Relaxed point defects in Ac3BiSe3 (R3c)

Each is one defect in a periodic cell, named by the atoms that it adds and removes. Nearby atoms may have rearranged, and its site needn't be the most stable one. Unless it was free, the lattice is the bulk crystal's, which may come from another functional.

One Se vacancy (Ac30Bi10Se29), relaxed in r2SCAN:
69
Lattice="6.7558 11.7013 0 -13.5115 0 0 13.5115 7.8009 14.1438" pbc="T T T"
Ac 0.849 5.293 0.71
Ac -2.577 8.333 0.684
Ac 1.743 9.791 0.692
Se -4.358 1.353 0.977
Se -10.169 3.096 1.003
Se -5.734 7.278 0.982
Bi 6.737 11.718 1.318
Ac -4.163 4.47 2.038
Ac -7.593 1.418 2.115
Ac -8.46 5.865 2.137
Se 4.346 9.157 2.417
Se -3.341 10.901 2.4
Se -1.096 3.359 2.485
Bi 0 7.806 2.726
Ac 1.726 1.997 3.529
Ac -5.912 9.22 3.512
Ac 4.135 12.233 3.528
Se 2.416 5.242 3.811
Se -3.424 6.997 3.828
Se 1.008 11.162 3.817
Bi -6.61 3.864 4.176
Ac -0.844 5.343 4.936
Ac 2.591 8.314 4.937
Ac -1.746 9.794 4.931
Se 5.733 7.259 5.219
Se -2.406 13.05 5.225
Bi 6.74 11.71 5.548
Ac 4.195 4.403 6.332
Ac -5.04 5.959 6.367
Ac 0.867 13.058 6.372
Se 9.157 9.17 6.65
Se 7.765 15.069 6.636
Se 3.334 10.883 6.655
Bi -0.002 7.812 6.977
Ac 4.987 13.673 7.734
Ac 5.886 9.215 7.762
Ac 9.336 12.224 7.759
Se -2.43 5.178 7.98
Se 3.423 6.977 8.06
Se -1.018 11.161 8.073
Bi 13.528 15.602 8.372
Ac 0.848 5.296 9.162
Ac -2.589 8.31 9.175
Ac 1.74 9.783 9.177
Se 7.774 7.274 9.474
Se 2.398 13.036 9.486
Se 10.1 14.798 9.47
Bi 6.737 11.722 9.787
Ac 5.022 5.881 10.583
Ac 12.668 13.103 10.594
Ac 2.593 16.115 10.576
Se 4.35 9.138 10.894
Se 10.165 10.894 10.879
Se 5.733 15.081 10.891
Bi -0.002 7.796 11.21
Ac 7.599 9.209 12.002
Ac 4.153 12.223 12.012
Ac 8.489 13.698 11.992
Se 10.087 6.995 12.299
Se 1.013 11.162 12.32
Se 9.169 16.945 12.299
Bi 13.529 15.603 12.627
Ac 2.583 8.318 13.428
Ac 11.765 9.786 13.413
Ac 5.896 17.005 13.424
Se 11.127 13.047 13.684
Se 12.498 18.972 13.728
Se 16.937 14.787 13.755
Bi 6.749 11.712 14.027
